Relaxed crystal structures

BaIn2H2 (P-3m1), relaxed in r2SCAN:
{"group": "P-3m1", "cell": {"a": 4.91, "c": 5.12}, "sites": [["Ba", "1a", 0, 0, 0], ["In", "2d", "1/3", "2/3", 0.4626], ["H", "2d", "1/3", "2/3", 0.0952]]}

Na2BaPb (Pmmn), relaxed in r2SCAN:
{"group": "Pmmn", "origin": 2, "cell": {"a": 5.591, "b": 6.945, "c": 7.596}, "sites": [["Pb", "2a", 0.25, 0.25, 0.2565], ["Ba", "2b", 0.25, 0.75, 0.4339], ["Na", "4e", 0.25, 0.5182, 0.8961]]}

BaTlH (Cmcm), relaxed in r2SCAN:
{"group": "Cmcm", "cell": {"a": 4.42, "b": 15.636, "c": 4.947}, "sites": [["Ba", "4c", 0, 0.1664, 0.25], ["Tl", "4c", 0, 0.4501, 0.25], ["H", "4c", 0, 0.7588, 0.25]]}

K2BaPb (Pmmn), relaxed in r2SCAN:
{"group": "Pmmn", "origin": 2, "cell": {"a": 6.094, "b": 7.227, "c": 8.308}, "sites": [["Pb", "2a", 0.25, 0.25, 0.2939], ["Ba", "2b", 0.25, 0.75, 0.4521], ["K", "4e", 0.25, 0.4983, 0.8734]]}

NaBa2PbH (P4/mmm), relaxed in r2SCAN:
{"group": "P4/mmm", "cell": {"a": 5.602, "c": 4.971}, "sites": [["Pb", "1a", 0, 0, 0], ["H", "1d", 0.5, 0.5, 0.5], ["Na", "1c", 0.5, 0.5, 0], ["Ba", "2e", 0, 0.5, 0.5]]}

BaAg2Pb (Pmmn), relaxed in r2SCAN:
{"group": "Pmmn", "origin": 2, "cell": {"a": 4.913, "b": 7.326, "c": 6.432}, "sites": [["Pb", "2a", 0.25, 0.25, 0.2286], ["Ba", "2b", 0.25, 0.75, 0.3675], ["Ag", "4e", 0.25, 0.5445, 0.9023]]}

Na2BaSn (Pmmn), relaxed in r2SCAN:
{"group": "Pmmn", "origin": 2, "cell": {"a": 5.53, "b": 6.872, "c": 7.59}, "sites": [["Sn", "2a", 0.25, 0.25, 0.2536], ["Ba", "2b", 0.25, 0.75, 0.4366], ["Na", "4e", 0.25, 0.5194, 0.8968]]}

Li2BaGe (Pmmn), relaxed in r2SCAN:
{"group": "Pmmn", "origin": 2, "cell": {"a": 4.691, "b": 6.733, "c": 6.345}, "sites": [["Ge", "2a", 0.25, 0.25, 0.1945], ["Ba", "2b", 0.25, 0.75, 0.4061], ["Li", "4e", 0.25, 0.5489, 0.9118]]}
